Relaxed surfaces of CuZr6Bi6S19Cl5 (P21/m)

Miller indices refer to the conventional cell with roughly a = 13.0 Å, b = 11.4 Å, c = 12.2 Å, beta = 89.7°. A slab's termination, or an adsorbate's site, needn't be the most stable one. Unless it was free, the lattice is the bulk crystal's, which may come from another functional.

A (10-1) slab (24 Bi, 20 Cl, 4 Cu, 76 S and 24 Zr atoms), relaxed in r2SCAN+rVV10:
148
Lattice="11.4052 0 0 0 17.8366 0 0 0 34.1028" pbc="T T F"
Cl 2.851 12.022 7.58
Cl 6.635 12.157 7.686
Cl 10.473 12.157 7.686
Bi 0.968 10.159 8.22
Bi 4.735 10.159 8.22
Bi 8.554 10.35 8.188
S 2.851 8.315 8.831
S 6.71 8.298 8.832
S 10.398 8.298 8.832
S 8.554 5.051 9.206
Cl 0.987 5.077 9.255
Cl 4.716 5.077 9.255
Cu 8.554 7.207 9.79
S 2.851 2.109 10.54
S 6.636 2.075 10.516
S 10.471 2.075 10.516
S 0.956 10.865 10.653
S 4.747 10.865 10.653
S 8.554 10.881 10.672
Bi 6.701 4.598 11.063
Bi 10.407 4.598 11.063
Zr 2.851 9.114 11.238
Zr 6.654 9.132 11.207
Zr 10.454 9.132 11.207
S 0.974 16.957 11.304
S 4.729 16.957 11.304
S 8.554 16.981 11.31
Bi 2.851 4.561 11.352
S 0.942 7.587 11.998
S 4.761 7.587 11.998
S 8.554 7.573 12.046
S 2.851 13.762 12.141
S 6.698 13.838 12.064
S 10.41 13.838 12.064
Zr 0.96 1.574 12.24
Zr 4.743 1.574 12.24
Zr 8.554 1.585 12.208
Zr 6.62 16.154 12.78
Zr 10.488 16.154 12.78
Zr 2.851 16.086 12.857
S 8.554 3.919 13.017
S 0.954 3.861 13.122
S 4.749 3.861 13.122
S 2.851 10.173 13.568
S 6.645 10.187 13.565
S 10.463 10.187 13.565
S 2.851 0.766 13.85
S 6.657 0.801 13.835
S 10.451 0.801 13.835
Bi 8.554 13.178 13.896
Bi 1.007 13.102 14.14
Bi 4.695 13.102 14.14
Zr 0.947 8.621 14.472
Zr 4.756 8.621 14.472
Zr 8.554 8.693 14.522
S 0.927 15.668 14.579
S 4.776 15.668 14.579
S 8.554 15.697 14.597
S 2.851 6.962 15.046
S 6.665 7.043 15.124
S 10.443 7.043 15.124
Cl 6.663 12.723 15.941
Cl 10.445 12.723 15.941
S 2.851 12.905 15.983
Cl 2.851 3.433 16.174
Cl 6.619 3.533 16.162
Cl 10.489 3.533 16.162
Bi 0.958 1.501 16.463
Bi 4.744 1.501 16.463
Bi 8.554 1.721 16.516
S 1.034 9.687 16.692
S 4.669 9.687 16.692
S 8.554 9.698 16.742
Cu 8.554 16.141 16.835
Cu 2.851 11.099 17.268
S 2.851 17.542 17.361
S 6.737 17.553 17.411
S 10.371 17.553 17.411
Bi 2.851 7.682 17.587
Bi 6.661 7.903 17.64
Bi 10.447 7.903 17.64
Cl 0.917 5.87 17.941
Cl 4.786 5.87 17.941
Cl 8.554 5.971 17.929
S 8.554 14.335 18.12
Cl 0.961 14.517 18.162
Cl 4.742 14.517 18.162
S 0.962 2.361 18.979
S 4.741 2.361 18.979
S 8.554 2.441 19.057
S 2.851 11.543 19.506
S 6.63 11.572 19.524
S 10.478 11.572 19.524
Zr 2.851 0.71 19.58
Zr 6.649 0.783 19.63
Zr 10.458 0.783 19.63
Bi 6.71 14.138 19.963
Bi 10.398 14.138 19.963
Bi 2.851 14.063 20.207
S 0.955 8.602 20.268
S 4.748 8.602 20.268
S 8.554 8.638 20.253
S 0.942 17.053 20.538
S 4.76 17.053 20.538
S 8.554 17.067 20.535
S 6.656 5.542 20.981
S 10.451 5.542 20.981
S 2.851 5.484 21.086
Zr 8.554 11.154 21.246
Zr 0.917 11.086 21.323
Zr 4.785 11.086 21.323
Zr 2.851 7.818 21.895
Zr 6.662 7.829 21.862
Zr 10.446 7.829 21.862
S 0.995 13.402 22.039
S 4.707 13.402 22.039
S 8.554 13.478 21.962
S 2.851 1.831 22.057
S 6.644 1.817 22.105
S 10.464 1.817 22.105
Bi 8.554 4.843 22.75
S 2.851 10.259 22.793
S 6.676 10.283 22.799
S 10.431 10.283 22.799
Zr 0.951 0.272 22.896
Zr 4.752 0.272 22.896
Zr 8.554 0.289 22.865
Bi 0.998 4.805 23.04
Bi 4.704 4.805 23.04
S 2.851 16.359 23.43
S 6.658 16.375 23.45
S 10.45 16.375 23.45
S 0.934 7.329 23.587
S 4.769 7.329 23.587
S 8.554 7.295 23.563
Cu 2.851 2.197 24.313
Cl 6.689 4.326 24.848
Cl 10.419 4.326 24.848
S 2.851 4.352 24.897
S 1.008 1.106 25.271
S 4.695 1.106 25.271
S 8.554 1.088 25.271
Bi 2.851 16.89 25.915
Bi 6.671 17.081 25.883
Bi 10.437 17.081 25.883
Cl 0.933 15.084 26.417
Cl 4.77 15.084 26.417
Cl 8.554 15.219 26.523

A (101) slab (24 Bi, 20 Cl, 4 Cu, 76 S and 24 Zr atoms), relaxed in r2SCAN+rVV10 with the first 92 atoms held:
148
Lattice="11.4052 0 0 0 17.5864 0 0 0 34.4793" pbc="T T F"
S 6.669 0.331 12.035
S 10.439 0.331 12.035
S 2.851 0.331 12.071
S 1.031 11.754 12.22
S 4.672 11.754 12.22
S 8.554 11.776 12.233
Zr 2.851 6.172 12.455
Zr 6.654 6.185 12.462
Zr 10.454 6.185 12.462
Zr 0.952 9.433 13.113
Zr 4.751 9.433 13.113
Zr 8.554 9.446 13.119
S 2.851 3.842 13.341
S 6.733 3.864 13.354
S 10.375 3.864 13.354
S 0.966 15.287 13.54
S 4.737 15.287 13.54
S 8.554 15.287 13.503
S 0.957 6.982 14.046
S 4.745 6.982 14.046
Bi 6.668 12.543 14.049
Bi 10.44 12.543 14.049
S 8.554 6.991 14.062
Bi 2.851 12.492 14.293
Zr 2.851 16.838 14.516
Zr 6.629 16.771 14.461
Zr 10.479 16.771 14.461
Cu 8.554 3.174 14.682
S 2.851 9.932 14.822
S 6.638 10.014 14.77
S 10.469 10.014 14.77
S 8.554 0.907 15.044
S 0.925 0.885 15.071
S 4.777 0.885 15.071
Cl 8.554 12.771 15.994
Cl 0.922 12.795 16.103
Cl 4.78 12.795 16.103
Cl 0.963 4.354 16.405
Cl 4.74 4.354 16.405
S 8.554 4.288 16.602
S 6.692 15.8 16.672
S 10.416 15.8 16.672
S 2.851 15.867 16.746
Bi 6.72 6.124 16.865
Bi 10.388 6.124 16.865
Bi 2.851 6.361 16.956
Bi 8.554 17.558 17.523
Bi 1.017 0.208 17.614
Bi 4.685 0.208 17.614
S 8.554 8.052 17.734
S 0.989 8.119 17.807
S 4.713 8.119 17.807
S 2.851 2.045 17.877
Cl 6.665 1.979 18.075
Cl 10.443 1.979 18.075
Cl 6.625 11.124 18.377
Cl 10.483 11.124 18.377
Cl 2.851 11.149 18.486
S 2.851 5.426 19.435
S 6.628 5.448 19.408
S 10.48 5.448 19.408
S 0.936 13.906 19.709
S 4.767 13.906 19.709
S 8.554 13.987 19.658
Cu 2.851 3.159 19.798
Zr 0.926 7.148 20.018
Zr 4.776 7.148 20.018
Zr 8.554 7.082 19.963
Bi 8.554 11.428 20.186
Bi 0.965 11.376 20.431
Bi 4.737 11.376 20.431
S 2.851 16.929 20.418
S 6.66 16.937 20.433
S 10.448 16.937 20.433
S 6.669 8.632 20.94
S 10.439 8.632 20.94
S 2.851 8.632 20.976
S 1.031 2.469 21.125
S 4.672 2.469 21.125
S 8.554 2.491 21.138
Zr 2.851 14.473 21.36
Zr 6.654 14.486 21.367
Zr 10.454 14.486 21.367
Zr 0.952 0.148 22.017
Zr 4.751 0.148 22.017
Zr 8.554 0.161 22.024
S 2.851 12.143 22.246
S 6.733 12.165 22.259
S 10.375 12.165 22.259
S 0.966 6.002 22.444
S 4.737 6.002 22.444
S 8.554 6.002 22.408
S 8.554 13.417 7.508
Cl 1.028 13.4 7.65
Cl 4.675 13.4 7.65
Bi 6.749 15.116 8.066
Bi 10.359 15.116 8.066
Bi 2.851 15.515 8.123
S 8.554 17.14 8.775
S 0.984 17.291 8.872
S 4.719 17.291 8.872
Cl 6.626 2.856 9.426
Cl 10.482 2.856 9.426
Cl 2.851 2.864 9.55
S 2.851 14.73 10.576
S 6.626 14.672 10.623
S 10.482 14.672 10.623
S 8.554 5.696 10.746
S 0.937 5.606 10.8
S 4.765 5.606 10.8
Zr 8.554 16.352 11.076
Zr 0.908 16.463 11.133
Zr 4.795 16.463 11.133
Bi 8.554 3.162 11.26
Cu 2.851 12.671 11.303
Bi 0.967 3.104 11.516
Bi 4.736 3.104 11.516
S 2.851 8.627 11.556
S 6.655 8.634 11.567
S 10.453 8.634 11.567
S 0.952 15.285 22.912
S 4.75 15.285 22.912
S 8.554 15.293 22.923
Bi 6.67 3.229 22.963
Bi 10.438 3.229 22.963
Bi 2.851 3.171 23.219
Cu 8.554 11.248 23.177
Zr 6.611 7.456 23.347
Zr 10.497 7.456 23.347
Zr 2.851 7.567 23.403
S 2.851 0.637 23.733
S 6.64 0.726 23.679
S 10.468 0.726 23.679
S 0.923 9.247 23.856
S 4.779 9.247 23.856
S 8.554 9.19 23.904
Cl 8.554 3.469 24.929
Cl 0.924 3.477 25.053
Cl 4.779 3.477 25.053
S 6.686 6.628 25.607
S 10.422 6.628 25.607
S 2.851 6.78 25.704
Bi 8.554 8.404 26.357
Bi 1.046 8.803 26.414
Bi 4.657 8.803 26.414
Cl 6.731 10.519 26.83
Cl 10.377 10.519 26.83
S 2.851 10.502 26.971

A (100) slab (12 Bi, 10 Cl, 2 Cu, 38 S and 12 Zr atoms), relaxed in r2SCAN+rVV10 with the first 29 atoms held:
74
Lattice="11.4052 0 0 0 12.1739 0 0 0 27.9481" pbc="T T F"
Zr 2.851 1.607 11.744
S 2.851 5.971 11.991
Cl 6.665 6.07 12.175
Cl 10.443 6.07 12.175
S 0.966 12.009 12.212
S 4.737 12.009 12.212
S 8.554 11.983 12.187
Cu 2.851 8.135 12.486
Bi 1.017 4.526 13.156
Bi 4.685 4.526 13.156
Bi 8.554 4.298 13.267
S 1.031 8.635 13.896
S 4.672 8.635 13.896
S 8.554 8.66 13.889
S 6.692 2.476 13.972
S 10.416 2.476 13.972
S 2.851 2.576 13.973
Bi 6.668 10.511 14.566
Bi 10.44 10.511 14.566
Bi 2.851 10.654 14.77
S 2.851 5.986 15.701
S 6.66 6.003 15.706
S 10.448 6.003 15.706
Cl 8.554 12.088 15.726
Cl 0.922 0.011 15.782
Cl 4.78 0.011 15.782
Zr 0.952 7.705 16.203
Zr 4.751 7.705 16.203
Zr 8.554 7.719 16.197
S 8.554 10.044 7.439
S 1.035 10.109 7.479
S 4.668 10.109 7.479
Bi 6.696 8.15 8.253
Bi 10.412 8.15 8.253
Bi 2.851 8.285 8.295
S 8.554 6.317 8.608
Cl 0.926 6.381 9.029
Cl 4.777 6.381 9.029
S 2.851 0.576 9.311
S 6.666 0.563 9.272
S 10.442 0.563 9.272
Zr 8.554 11.035 9.684
Zr 0.927 11.119 9.688
Zr 4.775 11.119 9.688
S 6.651 9.418 10.507
S 10.457 9.418 10.507
Cu 8.554 5.438 10.581
S 2.851 9.453 10.609
S 0.927 3.146 10.942
S 4.776 3.146 10.942
S 8.554 3.169 10.895
Zr 6.629 1.525 11.731
Zr 10.479 1.525 11.731
S 6.64 9.313 16.9
S 10.468 9.313 16.9
S 2.851 9.295 16.994
S 0.945 3.414 17.332
S 4.757 3.414 17.332
S 8.554 3.415 17.338
Zr 2.851 5.063 18.151
Zr 6.654 5.073 18.158
Zr 10.454 5.073 18.158
S 0.954 6.709 18.628
S 4.748 6.709 18.628
S 8.554 6.722 18.627
Cl 2.851 0.386 18.865
Cl 6.663 0.389 18.857
Cl 10.445 0.389 18.857
Bi 0.948 2.231 19.592
Bi 4.755 2.231 19.592
Bi 8.554 2.233 19.6
S 2.851 4.029 20.416
S 6.651 4.04 20.421
S 10.456 4.04 20.421

A (011) slab (24 Bi, 20 Cl, 4 Cu, 76 S and 24 Zr atoms), relaxed in r2SCAN+rVV10 with the first 56 atoms held:
148
Lattice="12.8651 0 0 -0.1722 16.6809 0 0 0 30.6998" pbc="T T F"
Cu 11.175 2.751 12.01
S 3.268 5.481 12.004
S 3.107 13.74 12.024
Bi 4.009 11.031 12.067
S 9.759 4.346 13.011
S 9.597 12.661 13.091
Bi 10.385 15.537 13.146
Bi 9.062 7.072 13.192
S 7.991 1.149 13.511
S 11.701 1.177 13.485
Cl 7.88 9.501 13.5
S 11.42 9.46 13.538
Zr 7.466 3.698 13.726
Zr 11.828 12.031 13.768
S 0.232 6.284 13.875
S 6.128 14.62 13.893
S 6.737 6.154 14.011
S 12.633 14.476 14.014
Zr 5.567 0.405 14.208
Zr 1.027 8.718 14.234
S 5.051 2.948 14.421
S 1.47 11.305 14.394
Cl 1.521 2.858 14.498
Cl 5.043 11.243 14.511
Bi 3.803 13.743 14.756
Bi 2.48 5.349 14.877
S 3.27 8.034 14.875
S 3.1 16.376 14.873
Bi 10.557 1.364 15.823
S 9.765 7.018 15.827
S 9.595 15.36 15.825
Bi 9.062 9.651 15.944
Cl 11.516 3.855 16.202
Cl 7.823 12.151 16.189
S 7.987 3.766 16.279
S 11.395 12.09 16.306
Zr 7.471 6.308 16.492
Zr 11.838 14.676 16.466
S 6.3 0.559 16.689
S 0.232 8.918 16.686
S 12.805 0.429 16.825
S 6.737 8.774 16.807
Zr 1.037 11.364 16.932
Zr 5.572 3.016 16.973
S 1.337 5.537 17.215
S 5.046 5.564 17.189
S 1.445 13.934 17.162
Cl 4.985 13.893 17.2
Bi 3.803 16.322 17.508
Bi 2.48 7.857 17.554
S 3.268 10.733 17.609
S 3.279 2.367 17.689
Bi 8.856 12.363 18.633
S 9.77 1.232 18.696
Cu 1.862 3.963 18.689
S 9.759 9.654 18.676
S 9.526 7.278 7.588
S 9.809 15.543 7.64
Cl 7.884 4.066 7.746
Bi 10.053 1.371 7.888
S 11.416 4.403 7.872
Bi 9.885 9.811 7.904
Cl 11.273 12.391 7.889
S 7.792 12.744 7.867
S 12.796 1.363 8.116
S 6.361 9.72 8.111
S 7.081 0.838 8.47
Cl 5.234 6.129 8.528
S 12.42 9.221 8.468
Zr 11.678 6.762 8.564
Zr 7.597 15.111 8.569
S 1.177 14.174 8.695
Zr 0.702 3.653 8.946
S 1.324 6.168 8.898
Bi 4.39 8.409 8.947
S 5.044 14.525 8.905
Bi 1.817 16.488 8.856
Zr 5.678 11.977 8.98
S 3.022 2.951 9.145
S 3.326 11.259 9.342
Cu 3.109 13.558 9.617
Bi 8.784 4.544 10.051
S 9.815 1.857 10.442
S 9.516 10.121 10.445
Bi 10.354 12.799 10.367
Cl 7.822 6.968 10.7
Cl 11.436 15.304 10.675
Zr 7.394 1.154 10.905
S 11.355 6.924 10.983
Zr 11.917 9.524 10.991
S 7.893 15.267 10.999
S 6.63 3.559 11.229
S 0.196 3.76 11.339
S 12.654 11.915 11.258
S 6.305 12.087 11.347
Cl 1.555 0.24 11.416
Zr 1.088 6.303 11.455
Cl 5.051 8.528 11.471
Zr 5.347 14.582 11.466
S 1.487 8.801 11.642
S 5.028 0.399 11.651
Bi 2.684 2.856 11.75
Bi 10.353 3.857 18.95
S 8.01 6.314 19.048
S 11.378 14.593 19.058
Zr 11.949 0.41 19.245
Zr 7.518 8.812 19.234
Cl 7.814 14.866 19.228
Cl 11.482 6.473 19.284
S -0.023 2.953 19.361
S 6.56 11.307 19.353
S 0.211 11.479 19.442
S 6.407 3.154 19.471
S 4.972 8.127 19.701
Zr 0.948 13.87 19.709
S 1.51 16.47 19.717
Zr 5.643 5.559 19.795
Cl 1.429 8.09 20.025
Cl 5.043 16.427 20
S 3.222 4.856 20.258
Bi 2.511 10.596 20.332
S 3.349 13.274 20.255
Bi 4.254 2.169 20.649
Cu 9.756 9.836 21.082
S 9.539 12.135 21.358
S 10.015 3.762 21.554
Zr 7.187 11.417 21.72
S 11.713 0.546 21.802
Zr 12.336 3.061 21.754
Bi 11.048 6.906 21.844
S 7.821 8.869 21.795
Bi 8.475 14.985 21.753
S 11.689 9.22 22.004
Zr 5.268 8.283 22.13
Zr 1.188 16.632 22.135
Cl 7.803 0.584 22.172
S 5.957 5.876 22.23
S 0.445 14.173 22.232
S 0.242 5.35 22.584
S 6.505 13.674 22.589
S 1.621 2.31 22.828
Bi 2.984 5.342 22.812
S 5.073 10.65 22.833
Cl 1.592 11.003 22.811
Bi 2.98 13.583 22.796
Cl 5.153 2.647 22.953
S 3.056 7.851 23.06
S 3.339 16.116 23.112

A (110) slab (24 Bi, 20 Cl, 4 Cu, 76 S and 24 Zr atoms), relaxed in r2SCAN+rVV10 with the first 93 atoms held:
148
Lattice="12.1739 0 0 0.182 17.1918 0 0 0 34.2965" pbc="T T F"
S 0.528 4.098 12.039
Cl 12.185 12.789 12.065
Zr 5.015 15.792 12.223
S 9.962 1.529 12.281
S 2.576 10.156 12.308
Zr 7.705 13.084 12.365
Cl 0.535 16.087 12.524
S 12.009 7.587 12.55
Bi 10.654 10.752 12.837
S 9.411 5.086 12.86
Bi 4.526 8.327 13.138
S 3.406 14.012 13.167
Cu 4.403 2.641 13.267
S 5.986 11.448 13.454
S 6.567 3.012 13.595
S 8.635 8.89 13.619
S 3.903 0.379 13.694
Zr 1.521 5.99 13.663
Zr 10.931 3.197 13.76
Cl 6.07 6.28 13.968
S 6.717 14.898 13.981
Bi 8.012 0.924 14.196
S 9.295 12.423 14.318
S 3.122 4.067 14.531
Bi 2.209 15.745 14.743
S 0.528 1.596 14.86
Cl 12.185 10.229 14.951
Zr 5.001 13.273 15.072
S 2.476 7.607 15.181
Zr 7.705 10.563 15.208
S 10.244 16.174 15.155
S 11.983 5.036 15.39
Cl 0.631 13.626 15.385
Bi 10.511 8.067 15.557
S 9.411 2.531 15.743
S 3.406 11.471 16.034
Bi 4.298 5.844 16.106
Cl 6.468 0.345 16.328
S 6.003 8.925 16.307
Zr 1.521 3.435 16.544
S 8.66 6.31 16.519
Zr 11.016 0.683 16.579
S 4.06 15 16.603
Cl 6.07 3.773 16.795
S 6.717 12.385 16.816
Bi 8.422 15.466 17.016
S 9.314 9.839 17.089
S 3.127 1.588 17.38
Bi 2.209 13.243 17.565
Cl 12.088 7.684 17.738
S 0.737 16.274 17.733
Zr 5.015 10.747 17.914
S 10.244 13.703 17.942
S 2.476 5.136 17.968
Zr 7.719 8.037 18.05
Cl 0.535 11.081 18.171
S 12.009 2.522 18.263
Bi 10.511 5.565 18.379
S 9.415 0.051 18.592
S 3.425 8.887 18.805
Bi 4.526 3.194 18.927
S 6.003 6.412 19.141
Cl 6.65 15.03 19.154
Zr 1.607 0.921 19.363
S 8.635 3.74 19.428
S 5.971 1.106 19.527
S 4.085 12.42 19.503
Zr 11.198 15.32 19.46
S 6.734 9.862 19.668
Cu 8.135 1.477 19.856
S 9.314 7.298 19.955
Bi 8.194 12.983 19.985
Bi 2.066 10.558 20.286
S 3.309 16.224 20.262
Cl 12.185 5.223 20.599
S 0.71 13.723 20.573
S 2.576 2.589 20.842
Zr 5.015 8.226 20.757
S 10.144 11.154 20.815
Zr 7.705 5.518 20.899
S 12.009 0.02 21.084
Cl 0.535 8.521 21.058
Bi 10.654 3.186 21.371
S 9.593 14.711 21.394
Bi 4.526 0.761 21.672
S 3.406 6.446 21.701
Cu 4.585 12.267 21.801
S 5.986 3.882 21.988
S 6.749 12.637 22.129
S 8.635 1.324 22.153
S 4.085 10.004 22.228
Zr 1.703 15.615 22.197
Zr 11.113 12.823 22.294
S 4.019 2.502 7.614
S 6.133 16.627 7.781
S 8.792 14.196 7.93
Cl 6.074 10.966 8.069
Bi 8.27 6.273 8.701
S 2.797 9.178 8.821
Bi 2.563 3.807 9.23
S 9.853 4.373 9.185
Zr 4.722 0.848 9.309
Cl 0.765 1.961 9.3
S 0.666 6.565 9.299
Zr 7.393 15.402 9.482
Bi 10.264 13.319 9.828
Bi 4.446 10.707 10.015
Cl 6.361 5.359 10.17
S 9.507 7.79 10.238
S 3.286 16.438 10.307
S 5.877 13.86 10.63
Zr 11.135 5.854 10.837
S 8.692 11.388 10.784
Zr 1.811 8.297 10.864
S 5.911 8.759 10.878
S 4.044 2.71 11.043
S 6.517 0.204 11.065
Cu 8.035 9.027 11.417
S 9.177 15.009 11.41
Bi 8.087 3.348 11.522
S 3.253 6.493 11.757
Bi 1.915 1.009 11.911
S 6.806 7.418 22.483
Cl 6.367 16.13 22.641
S 9.39 4.949 22.831
S 3.179 13.556 23.007
Bi 8.101 10.453 23.161
S 0.688 11.25 23.345
Bi 2.129 7.804 23.492
Zr 5.183 5.878 23.611
Cl 12.029 2.469 23.697
Zr 7.847 3.189 23.711
S 12.153 14.754 23.938
S 2.847 17.041 23.86
Cl 0.659 5.889 24.091
S 9.531 12.4 24.286
Bi 10.422 0.564 24.53
S 10.044 8.749 24.582
Bi 4.424 15.129 24.645
Zr 1.486 13.142 25.046
Cl 6.479 10.447 25.054
Zr 11.145 10.729 25.06
S 6.307 4.411 25.2
S 3.968 7.16 25.201
S 8.785 2.057 25.678
Cl 11.858 0.222 26.526
S 2.972 14.251 26.563
S 0.365 11.789 26.757

A (11-1) slab (24 Bi, 20 Cl, 4 Cu, 76 S and 24 Zr atoms), relaxed in r2SCAN+rVV10 with the first 82 atoms held:
148
Lattice="16.6818 0 0 -7.6648 15.3896 0 0 0 31.6645" pbc="T T F"
Bi 8.198 6.69 12.087
S -4.245 13.732 12.107
S 4.12 13.712 12.215
S -3.482 10.158 12.325
S 4.701 9.8 12.383
S -2.901 6.246 12.492
S 5.464 6.226 12.6
Bi 9.704 13.268 12.621
Bi -0.033 5.529 12.888
Zr 13.127 4.009 13.125
S 10.561 4.499 13.084
Zr 2.242 9.295 13.072
S 2.275 4.363 13.234
S -1.117 3.178 13.368
S -0.306 9.006 13.537
Cl 8.129 9.091 13.528
S -1.067 12.488 13.501
Cl 7.263 12.462 13.506
S 7.368 2.934 13.689
Cl 3.929 1.543 13.844
Zr 9.793 2.05 13.831
S 12.375 1.568 13.95
Zr -3.62 12.185 13.953
Bi 6.41 0.509 14.057
Cu 3.854 5.589 14.199
Bi 5.693 8.444 14.385
S 1.421 15.212 14.501
S -6.917 15.284 14.457
S 10.597 11.748 14.572
S 2.975 7.685 14.821
S 11.235 7.738 14.764
S 2.125 11.245 14.755
Bi 7.125 14.779 14.921
Bi -2.845 7.086 15.056
S 7.971 6.059 15.414
Zr -0.348 10.82 15.403
Zr 10.495 5.551 15.474
Cl -0.26 6.081 15.517
S 12.979 4.66 15.688
S -2.895 10.523 15.847
Cl 4.612 13.89 15.783
S -3.683 14.004 15.817
Cl 5.491 10.637 15.881
S 4.789 4.477 15.976
Cl 1.346 3.056 16.148
Zr 7.273 3.586 16.191
S 9.797 3.079 16.251
Zr -6.231 13.707 16.262
Bi 3.931 2.052 16.608
Bi 2.979 9.748 16.743
S 14.794 1.453 16.843
S 6.534 1.399 16.901
S 7.978 13.282 16.909
S -0.494 12.779 17.092
S 0.339 9.243 17.207
S 8.682 9.315 17.163
Bi 12.075 0.694 17.279
Cu 13.914 3.548 17.466
Bi 11.359 8.628 17.607
S 5.393 7.569 17.714
Zr -2.958 12.342 17.712
Zr 7.975 7.087 17.833
Cl -2.843 7.595 17.821
S 10.4 6.204 17.975
Cl 9.639 0.046 18.137
S 1.392 0.132 18.128
S -5.512 12.039 18.163
Cl 2.841 12.065 18.159
S 2.204 5.959 18.297
S -1.189 4.774 18.431
Zr 4.641 5.128 18.539
S 7.207 4.639 18.581
Zr 7.861 15.232 18.592
Bi 1.12 3.609 18.777
Bi 0.4 11.259 19.044
S 12.304 2.911 19.064
S 3.987 2.891 19.172
S -3.096 14.369 19.34
S 5.402 14.727 19.282
S 5.983 10.815 19.449
Bi 9.571 2.447 19.578
S -2.333 10.795 19.557
S 0.999 10.265 7.404
Bi -1.403 10.117 8.078
S 3.908 8.672 8.702
Cl -4.342 9.422 8.684
Cl 1.617 13.97 9.098
Zr 1.701 9.23 9.513
S -1.711 12.184 9.774
S 7.15 7.767 10.046
S -0.822 8.588 10.044
S -0.247 4.68 10.26
Bi -4.452 11.419 10.297
Bi 2.522 3.752 10.704
S 13.206 2.939 10.826
Cl 5.006 3.201 10.812
Zr 4.852 7.87 10.836
S 1.344 1.497 10.876
Cl 9.66 11.083 10.893
Zr -0.939 2.467 11.06
S 1.523 11.022 11.211
S 10.099 1.436 11.333
S 2.203 7.464 11.35
Cl 10.446 7.537 11.288
S 6.607 0.138 11.47
S 14.983 0.025 11.59
Zr -1.018 10.631 11.648
Bi 1.523 14.422 11.598
Zr 12.528 0.503 11.745
Cu -1.991 13.552 11.723
S 2.755 9.025 19.888
Bi 8.873 10.089 19.937
Zr -5.517 13.88 19.964
Zr 5.394 8.496 20.098
S 11.162 8.911 20.277
S 15.534 1.686 20.435
S -0.468 7.466 20.427
S 7.777 7.734 20.36
S 8.563 13.472 20.445
Cl 7.333 1.752 20.53
Cl 0.323 13.708 20.505
Zr 12.905 1.227 20.84
Zr 2.109 6.587 20.777
Bi -1.367 5.024 20.944
S 4.55 6.137 20.936
Cu -3.881 10.128 21.101
Bi -2.035 13.056 21.351
S 1.152 4.418 21.505
Cl 12.454 5.946 21.54
S 1.912 0.482 21.662
S 10.634 1.426 21.664
S -4.87 12.298 21.836
Bi 5.763 11.659 21.88
S 3.275 12.323 21.893
Zr 2.656 10.008 22.124
Zr 8.409 15.205 22.178
S 0.254 10.686 22.445
Cl 8.54 10.555 22.547
S 5.065 9.264 22.622
Zr -0.531 8.358 22.677
S 13.77 0.095 22.89
S -2.874 9.402 22.985
S 1.885 7.717 23.117
Cl -2.238 15.018 23.056
Bi -5.137 14.276 23.569
Bi 12.94 7.158 23.718
S -1.372 6.379 24.027
S 9.098 14.12 24.245
